Relaxed structures from a DFT study of the gas-phase abstraction SiH2I2 + CH3 → SiHI2 + CH4

They can include metastable forms and fragments. Learned potentials proposed many of the starting structures.

A free molecule (1 H, 2 I and 1 Si atoms, doublet), relaxed in ωB97X-D3(BJ):
4
pbc="F F F"
I -0.793 -2.046 0.149
Si 0.045 0.101 -0.557
H -1.071 1.083 -0.478
I 1.819 0.862 0.886
